Relaxed structures from a DFT study of an O vacancy in a stack of amorphous HfO2 between TiN(111) electrodes with 5.2 more O per nm²

They can include metastable forms and reference structures, such as a clean host or a free molecule. Learned potentials proposed many of the starting structures, and made any amorphous part.

A periodic cell (Hf53N45O117Ti60, net moment 1.5 μB), relaxed in HSE06:
275
Lattice="10.79 0 0 0.415 10.782 0 -0.3295 0.1799 26.0816" pbc="T T T"
Ti 10.879 2.446 0.044
Ti 3.019 3.167 0.003
Ti 8.939 4.702 0.036
Ti 0.835 5.431 0
Ti 9.592 7.365 0.008
Ti 1.777 8.285 0.006
Ti 8.025 1.749 0.093
Ti 5.855 3.889 0.117
Ti 6.619 6.768 0.062
Ti 4.756 8.923 0.101
Ti 7.586 9.757 0.062
N 3.409 1.511 1.143
N 6.333 2.207 1.129
N 9.232 3.007 1.15
N 1.324 3.714 1.107
N 4.211 4.434 1.113
N 7.185 5.099 1.135
N 2.199 6.556 1.088
N 7.995 7.994 1.139
N 10.868 8.715 1.096
N 3.007 9.464 1.097
N 8.461 0.094 1.151
N 0.538 0.807 1.184
N 10.088 5.835 1.222
N 5.084 7.304 1.242
N 5.924 10.174 1.199
Ti 9.672 1.287 2.275
Ti 1.772 2.029 2.304
Ti 4.748 2.73 2.34
Ti 7.565 3.399 2.324
Ti 2.613 4.865 2.292
Ti 5.465 5.626 2.304
Ti 8.455 6.313 2.317
Ti 0.514 7.067 2.257
Ti 3.442 7.751 2.29
Ti 6.356 8.47 2.333
Ti 4.24 10.614 2.321
Ti 6.708 0.608 2.353
Ti 10.453 4.19 2.353
Ti 9.292 9.251 2.355
Ti 1.382 9.971 2.372
N 1.776 8.26 3.534
N 2.193 0.357 3.589
N 5.093 1.059 3.604
N 8.005 1.779 3.596
N 0.119 2.496 3.56
N 3.006 3.21 3.553
N 5.921 3.926 3.585
N 8.829 4.639 3.592
N 0.935 5.363 3.569
N 3.836 6.09 3.564
N 6.762 6.799 3.572
N 9.651 7.528 3.57
N 4.686 8.987 3.574
N 7.598 9.675 3.576
N 10.501 10.403 3.58
Ti 8.423 0.106 4.812
Ti 0.482 0.795 4.79
Ti 3.443 1.547 4.833
Ti 4.23 4.374 4.793
Ti 7.203 5.169 4.804
Ti 10.063 5.854 4.833
Ti 2.186 6.591 4.78
Ti 5.054 7.319 4.816
Ti 7.983 7.952 4.842
Ti 3.056 9.453 4.847
Ti 6.002 10.206 4.842
Ti 6.316 2.267 4.899
Ti 9.281 2.94 4.865
Ti 1.348 3.688 4.867
Ti 10.92 8.711 4.856
N 3.443 7.774 5.935
N 6.79 0.602 5.998
N 9.673 1.308 6.04
N 1.796 2.046 6.015
N 4.665 2.708 5.999
N 7.596 3.459 6.044
N 2.591 4.888 5.955
N 5.544 5.624 5.979
N 8.416 6.29 5.957
N 0.515 7.048 5.974
N 6.372 8.505 6.039
N 9.269 9.23 5.993
N 1.354 9.878 6.009
N 4.279 10.652 6.047
N 10.484 4.164 6.053
Ti 3.825 6.084 6.996
Ti 9.603 7.5 7.013
Ti 3.132 3.315 7.147
Ti 5.835 3.934 7.122
Ti 0.959 5.423 7.088
Ti 1.856 8.146 7.067
Ti 4.662 8.936 7.12
Ti 7.679 9.776 7.147
Ti 2.081 0.347 7.162
Ti 5.158 1.046 7.163
Ti 7.993 1.729 7.171
Ti 0.164 2.466 7.194
Ti 8.805 4.714 7.19
Ti 6.833 6.774 7.175
Ti 10.504 10.478 7.184
O 5.054 7.259 8.272
O 2.98 9.411 8.341
O 3.412 1.542 8.359
O 6.36 2.405 8.378
O 1.369 3.766 8.367
O 4.224 4.576 8.365
O 7.135 5.014 8.421
O 10.018 5.967 8.373
O 2.358 6.484 8.448
O 6.088 10.05 8.392
O 9.241 2.826 8.462
O 10.948 8.642 8.457
O 8.487 0.11 8.647
O 8.094 8.127 8.578
O 0.456 0.584 8.849
Hf 3.999 6.521 9.787
Hf 9.827 7.477 9.81
Hf 1.594 9.609 9.784
Hf 9.575 1.475 9.981
Hf 6.82 3.698 10.016
Hf 7.003 9.304 10.091
Hf 1.167 4.452 10.213
Hf 3.555 1.383 10.257
O 10.604 3.119 10.712
O 5.374 5.203 10.716
O 0.311 6.216 10.688
O 7.746 1.958 10.795
O 5.073 2.613 10.819
O 2.879 7.979 10.76
O 5.558 8.101 10.829
O 5.482 10.805 10.825
O 2.934 10.599 10.948
O 2.433 2.914 11.101
O 8.181 4.959 11.119
O 0.308 8.693 11.103
O 8.368 7.882 11.178
O 2.75 5.471 11.288
O 0.023 0.806 11.686
O 7.766 10.229 11.834
Hf 4.315 9.285 11.955
Hf 6.248 1.283 12.139
Hf 4.104 4.035 12.118
Hf 6.736 5.955 12.182
Hf 1.367 7.101 12.187
Hf 0.766 2.644 12.643
O 0.354 4.671 12.66
Hf 9.107 4.407 12.976
O 2.403 8.898 12.982
Hf 8.742 8.825 13.059
O 2.253 1.122 13.272
O 5.157 5.255 13.333
O 5.257 10.605 13.331
O 4.798 2.484 13.395
O 10.505 7.665 13.427
Hf 1.153 10.542 13.352
O 7.381 7.355 13.547
O 4.744 8.006 13.506
O 9.918 10.392 13.749
O 2.615 3.803 13.761
O 6.956 1.332 14.098
O 1.978 6.58 14.186
Hf 6.302 3.747 14.347
O 0.22 1.6 14.42
Hf 9.033 1.504 14.494
O 8.348 3.422 14.68
Hf 3.23 2.073 14.781
O 9.424 5.568 14.776
Hf 3.211 8.206 14.834
O 7.726 9.477 14.882
Hf 6.1 10.766 15.112
Hf 6.17 7.377 15.169
O 1.954 9.841 15.199
Hf 0.094 6.745 15.364
Hf 2.878 4.972 15.542
O 4.611 3.84 15.644
O 6.662 5.471 15.624
O 4.238 6.621 15.642
O 5.075 9.074 15.808
O 4.249 0.971 16.095
O 10.244 8.541 16.13
O 1.007 5.123 16.317
O 2.358 2.851 16.388
Hf 8.51 4.629 16.425
O 8.771 1.014 16.484
O 1.861 7.505 16.536
O 6.98 3.188 16.753
Hf 8.689 9.707 16.829
O 7.221 8.072 16.951
Hf 1.224 9.41 17.027
O 9.89 3.349 17.292
O 6.862 10.746 17.254
O 9.752 6.108 17.367
Hf 5.474 4.664 17.524
O 3.415 5.129 17.563
O 1.556 0.47 17.662
O 3.358 9.038 17.765
O 10.412 10.313 17.918
O 7.356 5.353 17.958
Hf 5.422 9.198 17.975
Hf 10.5 1.524 18.076
Hf 3.137 1.868 18.143
Hf 3.023 7.01 18.247
Hf 7.102 1.815 18.255
O 5.126 2.762 18.292
Hf 0.368 4.726 18.285
O 5.099 7.11 18.275
Hf 8.247 7.047 18.565
O 8.575 9.113 18.816
O 1.056 2.832 18.991
O 1.188 8.679 19.008
O 4.529 10.849 18.995
O 8.953 1.641 19.33
O 1.592 5.963 19.378
Hf 2.632 10.152 19.568
O 5.109 5.023 19.746
O 7.207 3.37 19.763
O 6.215 1.098 19.925
O 9.822 4.664 19.875
O 5.913 8.857 19.945
Hf 10.265 9.401 19.948
O 3.366 2.74 20.012
O 0.45 0.354 20.071
O 3.412 7.789 20.164
O 7.468 6.615 20.312
Hf 5.302 3.068 20.465
Hf 5.36 6.839 20.558
Hf 1.742 1.924 20.905
Hf 8.845 3.138 20.885
Hf 5.534 10.603 21.025
Hf 9.447 6.341 21.176
O 0.066 7.839 21.213
Hf 1.922 6.77 21.28
O 3.188 10.829 21.499
O -0.102 2.626 21.876
O 4.915 1.616 22.035
O 3.645 6.003 21.992
O 10.068 10.183 22.015
O 8.469 4.727 22.18
O 0.566 5.515 22.192
O 7.294 10.248 22.224
O 7.768 2.093 22.386
O 5.612 4.059 22.429
O 2.477 3.332 22.453
O 6.201 6.837 22.477
O 5.015 9.181 22.531
O 8.831 7.645 22.639
O 1.889 8.36 22.58
Hf 8.467 0.416 23.249
Hf 7.019 8.527 23.208
Hf 10.699 8.57 23.262
Hf 0.675 3.798 23.375
Hf 3.757 4.618 23.411
Hf 3.277 9.549 23.413
Hf 7.063 5.287 23.471
Hf 5.97 2.264 23.562
O 8.927 9.457 24.502
O 1.048 9.951 24.55
O 6.616 0.723 24.697
O 4.374 2.949 24.704
O 2.185 4.991 24.666
O 5.164 5.629 24.74
O 9.311 1.406 24.834
O 1.329 2.321 24.815
O 7.135 3.636 24.759
O 10.142 4.33 24.835
O 7.944 6.48 24.848
O 0.145 7.289 24.831
O 3.244 8.069 24.846
O 3.926 10.805 24.864
O 6.111 8.651 24.965
Ti 1.732 0.537 25.983
Ti 10.305 10.565 26.045
Ti 4.728 1.202 26.078
Ti 3.586 6.415 26.052

A periodic cell (Hf53N45O117Ti60, net moment 1.6 μB), relaxed in HSE06:
275
Lattice="10.79 0 0 0.415 10.782 0 -0.3295 0.1799 26.0816" pbc="T T T"
Ti 0.121 2.426 0.038
Ti 3.017 3.143 0.003
Ti 8.967 4.692 0.027
Ti 7.626 9.756 0.04
Ti 8.034 1.729 0.068
Ti 5.892 3.87 0.11
Ti 6.659 6.756 0.062
Ti 4.771 8.91 0.099
N 8.481 0.074 1.137
N 3.443 1.489 1.125
N 6.367 2.186 1.137
N 9.263 2.991 1.132
N 1.348 3.697 1.097
N 4.243 4.419 1.098
N 7.209 5.088 1.136
N 2.231 6.542 1.088
N 8.026 7.975 1.128
N 10.9 8.705 1.084
N 3.036 9.446 1.108
N 0.568 0.789 1.168
N 10.112 5.82 1.223
N 5.102 7.288 1.225
N 5.968 10.155 1.175
Ti 0.545 7.057 2.238
Ti 9.703 1.26 2.253
Ti 1.809 2.018 2.278
Ti 4.781 2.729 2.319
Ti 7.589 3.389 2.291
Ti 10.513 4.186 2.34
Ti 2.635 4.841 2.285
Ti 5.494 5.636 2.314
Ti 8.483 6.285 2.332
Ti 3.473 7.736 2.312
Ti 6.383 8.445 2.308
Ti 9.293 9.222 2.342
Ti 4.285 10.607 2.308
Ti 6.715 0.6 2.371
Ti 1.419 9.97 2.369
N 3.042 3.192 3.537
N 1.809 8.236 3.537
N 7.625 9.666 3.548
N 2.225 0.333 3.559
N 5.122 1.038 3.586
N 8.037 1.753 3.562
N 0.157 2.474 3.553
N 5.956 3.912 3.56
N 8.869 4.62 3.57
N 0.976 5.356 3.554
N 3.872 6.081 3.568
N 6.789 6.789 3.569
N 9.688 7.509 3.557
N 4.712 8.96 3.578
N 10.542 10.372 3.554
Ti 8.512 0.091 4.797
Ti 0.541 0.776 4.768
Ti 3.488 1.484 4.77
Ti 9.275 2.945 4.802
Ti 4.244 4.398 4.769
Ti 7.223 5.075 4.807
Ti 10.112 5.864 4.827
Ti 2.215 6.521 4.779
Ti 5.145 7.311 4.845
Ti 7.989 8.007 4.799
Ti 10.949 8.649 4.811
Ti 5.998 10.122 4.814
Ti 6.369 2.241 4.853
Ti 1.416 3.656 4.87
Ti 3.035 9.455 4.884
N 2.618 4.868 5.935
N 6.837 0.54 6.013
N 9.708 1.292 5.995
N 1.832 1.979 6.004
N 4.697 2.704 5.968
N 7.657 3.422 5.968
N 10.543 4.173 6.011
N 5.552 5.616 5.96
N 8.443 6.283 6
N 0.598 7.037 5.961
N 3.474 7.729 6.029
N 6.391 8.486 6.006
N 9.288 9.192 5.969
N 1.351 9.91 5.983
N 4.321 10.646 6.038
Ti 5.96 3.924 7.017
Ti 9.713 7.493 7.029
Ti 2.184 0.326 7.125
Ti 8.021 1.825 7.088
Ti 0.136 2.447 7.141
Ti 3.126 3.279 7.1
Ti 1.015 5.414 7.073
Ti 3.867 5.922 7.079
Ti 6.828 6.829 7.147
Ti 1.819 8.255 7.08
Ti 4.765 8.962 7.123
Ti 7.61 9.613 7.094
Ti 10.555 10.393 7.085
Ti 5.185 1.02 7.176
Ti 8.871 4.554 7.163
O 1.4 3.683 8.294
O 4.37 4.385 8.289
O 7.183 5.047 8.288
O 5.079 7.229 8.272
O 3.473 1.538 8.351
O 6.45 2.382 8.351
O 9.297 2.836 8.43
O 10.132 5.951 8.377
O 2.882 9.474 8.362
O 6.165 10.074 8.428
O 8.155 8.086 8.532
O 10.948 8.659 8.467
O 0.392 0.654 8.648
O 2.398 6.281 8.642
Hf 6.768 3.866 9.889
Hf 4.059 6.878 9.931
Hf 9.77 7.449 9.851
Hf 1.488 9.816 9.925
O 8.777 10.682 9.86
Hf 9.602 1.467 9.986
Hf 1.353 4.659 10.014
Hf 3.734 1.562 10.25
Hf 7.146 9.603 10.228
O 5.42 5.462 10.716
O 5.212 2.85 10.84
O 0.253 6.147 10.829
O 2.78 8.221 10.768
O 5.436 8.298 10.828
O 5.197 0.236 10.911
O 7.956 2.451 10.869
O -0.01 3.291 10.877
O 8.167 5.112 10.913
O 3.044 10.835 10.909
O 0.215 8.638 11.016
O 2.589 3.15 11.07
O 8.275 7.954 11.248
O 0.109 0.403 11.309
O 2.778 5.689 11.328
Hf 4.308 9.532 12.007
Hf 4.216 4.292 12.096
Hf 6.908 6.16 12.126
Hf 1.33 7.287 12.152
O 7.574 10.309 12.234
Hf 6.452 1.58 12.328
Hf 8.796 3.835 12.495
Hf 1.002 3.173 12.725
O 2.3 9.146 12.933
O 10.647 4.651 13.191
Hf 8.685 8.931 13.205
O 4.808 2.726 13.295
O 5.349 5.447 13.336
Hf 1.04 10.789 13.293
O 10.456 7.764 13.393
O 10.331 2.009 13.489
O 4.642 8.161 13.492
O 4.882 10.861 13.544
O 1.975 1.47 13.559
O 7.294 7.503 13.619
O 2.66 4.037 13.705
O 9.961 10.444 13.928
O 1.928 6.705 14.094
Hf 6.346 3.849 14.42
Hf 8.679 1.498 14.511
O 6.585 1.574 14.491
O 8.458 3.537 14.689
Hf 3.399 2.197 14.82
Hf 3.099 8.321 14.783
O 7.717 9.711 14.954
O 9.043 6.081 15.196
Hf 6.033 7.335 15.179
O 1.815 9.948 15.173
Hf 5.94 10.754 15.225
Hf 10.773 6.826 15.262
O 4.55 3.881 15.611
Hf 2.769 5.067 15.567
O 4.115 6.66 15.561
O 6.538 5.492 15.721
O 4.976 9.043 15.856
O 4.112 1 16.245
O 10.17 8.574 16.164
O 2.307 2.921 16.315
O 0.867 5.188 16.266
Hf 8.503 4.714 16.511
O 1.814 7.55 16.495
O 8.554 1.05 16.647
O 6.933 3.267 16.757
Hf 8.608 9.741 16.887
O 7.132 8.105 16.971
Hf 1.151 9.441 17.004
O 6.727 10.737 17.319
O 9.87 3.351 17.354
Hf 5.422 4.697 17.561
O 3.325 5.173 17.556
O 1.492 0.492 17.672
O 9.725 6.073 17.696
O 3.293 9.071 17.787
O 10.36 10.329 17.937
O 7.278 5.41 18.006
Hf 5.365 9.178 18.009
Hf 10.446 1.531 18.144
Hf 3.084 1.861 18.133
Hf 7.078 1.834 18.214
O 5.085 2.777 18.284
Hf 0.351 4.73 18.3
Hf 2.927 7.06 18.259
O 5.005 7.093 18.278
Hf 8.179 7.092 18.625
O 8.507 9.155 18.871
O 1.055 2.811 19.018
O 1.132 8.669 18.994
O 4.491 10.833 19.054
O 8.912 1.63 19.396
O 1.565 5.974 19.415
Hf 2.579 10.141 19.578
O 7.19 3.387 19.758
O 5.061 5.01 19.754
O 6.193 1.117 19.923
O 3.354 2.7 20.023
O 9.863 4.637 19.97
O 5.892 8.821 19.967
Hf 10.218 9.388 19.961
O 0.415 0.353 20.09
O 3.363 7.82 20.185
O 7.422 6.587 20.365
Hf 5.286 3.048 20.453
Hf 5.307 6.819 20.575
Hf 1.718 1.911 20.91
Hf 8.821 3.139 20.889
Hf 5.518 10.608 20.998
Hf 9.419 6.339 21.196
O 0.056 7.826 21.231
Hf 1.9 6.763 21.303
O 3.142 10.823 21.526
O -0.121 2.603 21.909
O 4.898 1.599 22.044
O 3.645 6.003 21.991
O 10.067 10.172 22.03
O 8.453 4.725 22.212
O 0.568 5.516 22.244
O 7.301 10.247 22.207
O 7.757 2.091 22.403
O 5.603 4.048 22.432
O 2.474 3.336 22.456
O 6.16 6.834 22.501
O 5.006 9.198 22.536
O 1.881 8.351 22.606
O 8.813 7.647 22.666
Hf 8.466 0.414 23.245
Hf 6.988 8.53 23.175
Hf 10.691 8.567 23.263
Hf 0.669 3.785 23.361
Hf 3.756 4.609 23.403
Hf 3.262 9.573 23.396
Hf 5.97 2.253 23.548
Hf 7.045 5.285 23.476
O 8.96 9.467 24.527
O 1.073 9.956 24.552
O 6.627 0.708 24.681
O 4.385 2.949 24.71
O 2.218 4.987 24.69
O 9.334 1.393 24.835
O 1.35 2.309 24.816
O 7.144 3.626 24.761
O 5.172 5.621 24.75
O 0.17 7.283 24.832
O 3.267 8.068 24.85
O 10.167 4.31 24.85
O 7.969 6.445 24.858
O 3.932 10.786 24.877
O 6.149 8.648 24.966
Ti 1.749 0.507 25.993
Ti 10.341 10.545 26.028
Ti 4.78 1.199 26.067
Ti 0.532 5.607 26.07
Ti 3.608 6.39 26.051
Ti 9.297 7.516 26.078
Ti 1.494 8.453 26.061

A periodic cell (Hf53N45O118Ti60, net moment 1.2 μB), relaxed in HSE06:
276
Lattice="10.79 0 0 0.415 10.782 0 -0.3295 0.1799 26.0816" pbc="T T T"
Ti 0.097 2.44 0.042
Ti 2.997 3.153 0
Ti 8.942 4.706 0.028
Ti 9.601 7.347 -0.001
Ti 8.018 1.74 0.081
Ti 5.868 3.882 0.11
Ti 6.629 6.76 0.057
Ti 4.756 8.93 0.106
Ti 7.583 9.769 0.053
N 8.457 0.083 1.141
N 3.413 1.5 1.129
N 6.34 2.198 1.142
N 9.238 3.002 1.138
N 1.32 3.706 1.1
N 4.217 4.43 1.098
N 7.187 5.096 1.138
N 2.2 6.552 1.09
N 7.998 7.988 1.129
N 10.872 8.713 1.087
N 3.006 9.458 1.112
N 0.537 0.801 1.176
N 10.085 5.826 1.23
N 5.071 7.295 1.225
N 5.937 10.172 1.187
Ti 0.514 7.066 2.241
Ti 9.668 1.271 2.267
Ti 1.779 2.027 2.285
Ti 4.749 2.742 2.326
Ti 7.564 3.398 2.303
Ti 2.605 4.849 2.278
Ti 5.47 5.642 2.32
Ti 8.454 6.298 2.333
Ti 3.435 7.746 2.307
Ti 6.35 8.454 2.31
Ti 4.264 10.616 2.309
Ti 6.687 0.601 2.372
Ti 10.475 4.187 2.356
Ti 9.259 9.238 2.355
Ti 1.382 9.983 2.382
N 3.006 3.201 3.544
N 1.774 8.245 3.538
N 2.189 0.344 3.566
N 5.084 1.05 3.591
N 8.007 1.766 3.578
N 0.12 2.482 3.565
N 5.923 3.922 3.571
N 8.836 4.628 3.585
N 0.937 5.359 3.56
N 3.838 6.088 3.567
N 6.759 6.791 3.573
N 9.655 7.516 3.558
N 4.679 8.97 3.574
N 7.593 9.676 3.557
N 10.509 10.383 3.567
Ti 8.489 0.106 4.811
Ti 0.49 0.797 4.783
Ti 3.442 1.485 4.793
Ti 9.236 2.946 4.842
Ti 4.204 4.404 4.77
Ti 7.192 5.078 4.817
Ti 10.065 5.878 4.841
Ti 2.171 6.522 4.764
Ti 5.106 7.324 4.846
Ti 7.955 8.002 4.796
Ti 10.91 8.652 4.818
Ti 5.962 10.139 4.805
Ti 6.316 2.253 4.867
Ti 1.38 3.669 4.878
Ti 3.008 9.458 4.886
N 2.576 4.88 5.935
N 6.795 0.556 6.013
N 9.665 1.297 6.038
N 1.781 1.997 6.013
N 4.654 2.72 5.981
N 7.609 3.424 5.997
N 10.499 4.169 6.05
N 5.519 5.618 5.97
N 8.402 6.285 6.012
N 0.561 7.045 5.965
N 3.442 7.741 6.008
N 6.349 8.486 6.004
N 9.253 9.195 5.976
N 1.306 9.91 6.002
N 4.287 10.649 6.038
Ti 3.813 5.966 7.046
Ti 9.673 7.493 7.028
Ti 2.147 0.34 7.126
Ti 7.969 1.841 7.119
Ti 3.085 3.3 7.102
Ti 5.91 3.933 7.066
Ti 0.978 5.428 7.081
Ti 1.811 8.226 7.085
Ti 4.725 8.978 7.131
Ti 7.561 9.624 7.064
Ti 10.518 10.399 7.126
Ti 5.138 1.032 7.182
Ti 0.095 2.402 7.229
Ti 8.814 4.59 7.216
Ti 6.798 6.828 7.166
O 3.41 1.547 8.341
O 6.348 2.395 8.349
O 1.387 3.725 8.284
O 4.288 4.453 8.3
O 5.049 7.243 8.257
O 7.152 5.008 8.385
O 10.093 5.977 8.39
O 2.849 9.463 8.37
O 6.173 10.077 8.421
O 9.186 2.695 8.532
O 8.129 8.111 8.545
O 10.955 8.662 8.463
O 2.358 6.339 8.594
O 0.384 0.66 8.691
Hf 9.844 7.516 9.841
O 8.99 10.569 9.758
Hf 4.033 6.721 9.874
Hf 1.456 9.871 9.876
Hf 6.722 3.786 10.009
Hf 1.295 4.601 10.061
Hf 7.272 9.555 10.141
Hf 3.597 1.464 10.24
Hf 9.478 1.57 10.293
O 0.012 3.222 10.646
O 5.319 5.31 10.718
O 5.145 0.142 10.84
O 7.581 2.097 10.801
O 5.048 2.726 10.84
O 0.245 6.183 10.813
O 2.894 8.081 10.821
O 5.575 8.151 10.847
O 3.05 10.646 10.877
O 2.481 3.021 11.098
O 8.114 5.063 11.13
O 0.334 8.678 11.079
O 8.395 8.003 11.211
O 2.744 5.577 11.326
O 0.222 0.618 11.493
Hf 4.387 9.36 11.937
Hf 4.102 4.124 12.148
O 7.671 10.311 12.105
Hf 6.198 1.39 12.205
Hf 6.658 6.076 12.189
Hf 1.408 7.199 12.167
O 9.407 2.44 12.568
Hf 0.815 2.751 12.578
Hf 9.01 4.445 12.943
O 0.25 4.609 12.944
O 2.428 9.003 12.995
Hf 8.74 8.889 13.115
O 2.268 1.229 13.237
O 4.779 2.571 13.416
O 5.155 5.347 13.386
O 10.53 7.72 13.428
Hf 1.209 10.622 13.393
O 5.203 10.71 13.386
O 4.758 8.066 13.522
O 7.369 7.429 13.582
O 9.989 10.441 13.739
O 2.623 3.872 13.765
O 6.91 1.48 14.178
O 1.997 6.65 14.167
O 0.227 1.707 14.392
Hf 6.291 3.788 14.399
Hf 9.027 1.502 14.49
O 8.408 3.466 14.68
Hf 3.221 2.135 14.802
O 9.315 5.7 14.801
Hf 3.219 8.273 14.831
O 7.769 9.605 14.923
Hf 6.094 10.829 15.142
Hf 6.146 7.4 15.187
O 1.981 9.925 15.225
Hf 0.074 6.785 15.317
Hf 2.859 5.042 15.537
O 4.58 3.88 15.658
O 6.633 5.501 15.66
O 4.221 6.678 15.659
O 5.089 9.123 15.823
O 4.235 1.03 16.13
O 10.242 8.58 16.124
O 0.981 5.162 16.286
O 2.332 2.887 16.407
Hf 8.515 4.679 16.43
O 8.796 1.024 16.475
O 1.854 7.542 16.526
O 6.972 3.221 16.729
Hf 8.687 9.739 16.852
O 7.22 8.105 16.953
Hf 1.213 9.434 17.03
O 9.885 3.379 17.298
O 6.864 10.79 17.283
O 9.751 6.132 17.402
Hf 5.46 4.708 17.536
O 3.393 5.17 17.564
O 1.549 0.494 17.673
O 3.362 9.068 17.766
O 10.409 10.334 17.941
O 7.351 5.377 17.972
Hf 5.425 9.223 17.983
Hf 10.499 1.552 18.07
Hf 3.134 1.891 18.138
Hf 3.011 7.049 18.247
Hf 7.095 1.86 18.255
O 5.126 2.799 18.294
Hf 0.371 4.752 18.271
O 5.095 7.13 18.277
Hf 8.242 7.072 18.577
O 8.566 9.136 18.84
O 1.05 2.85 18.998
O 1.193 8.695 19.004
O 4.533 10.869 19.006
O 8.949 1.668 19.323
O 1.585 5.99 19.378
Hf 2.632 10.172 19.57
O 5.101 5.045 19.748
O 7.204 3.399 19.768
O 6.212 1.132 19.927
O 9.832 4.68 19.88
O 3.364 2.757 20.012
O 5.916 8.873 19.95
Hf 10.266 9.416 19.953
O 0.453 0.368 20.084
O 3.409 7.812 20.17
O 7.464 6.63 20.323
Hf 5.296 3.088 20.467
Hf 5.356 6.858 20.561
Hf 1.738 1.94 20.903
Hf 8.849 3.157 20.878
Hf 5.536 10.624 21.019
Hf 9.447 6.354 21.174
O 0.07 7.85 21.214
Hf 1.922 6.78 21.28
O 3.191 10.839 21.505
O -0.106 2.636 21.879
O 4.909 1.63 22.036
O 3.646 6.014 21.994
O 10.069 10.192 22.012
O 8.471 4.74 22.181
O 0.569 5.526 22.197
O 7.298 10.262 22.215
O 7.77 2.106 22.384
O 5.611 4.069 22.427
O 2.476 3.343 22.454
O 6.198 6.85 22.482
O 5.022 9.196 22.529
O 8.831 7.657 22.641
O 1.891 8.367 22.586
Hf 8.47 0.428 23.24
Hf 7.021 8.542 23.2
Hf 10.698 8.579 23.26
Hf 0.674 3.809 23.369
Hf 3.758 4.628 23.41
Hf 3.283 9.559 23.402
Hf 7.059 5.296 23.466
Hf 5.975 2.272 23.556
O 8.922 9.47 24.499
O 1.043 9.96 24.541
O 6.607 0.722 24.685
O 4.376 2.956 24.702
O 2.189 4.995 24.668
O 5.168 5.633 24.736
O 9.313 1.403 24.835
O 1.322 2.324 24.81
O 7.138 3.64 24.756
O 10.144 4.324 24.839
O 7.952 6.472 24.846
O 0.151 7.29 24.823
O 3.251 8.072 24.848
O 3.913 10.797 24.872
O 6.122 8.657 24.965
Ti 1.72 0.506 25.993
Ti 3.583 6.393 26.048
Ti 10.32 10.554 26.033
Ti 4.751 1.211 26.07
Ti 0.506 5.618 26.076
Ti 1.466 8.462 26.06
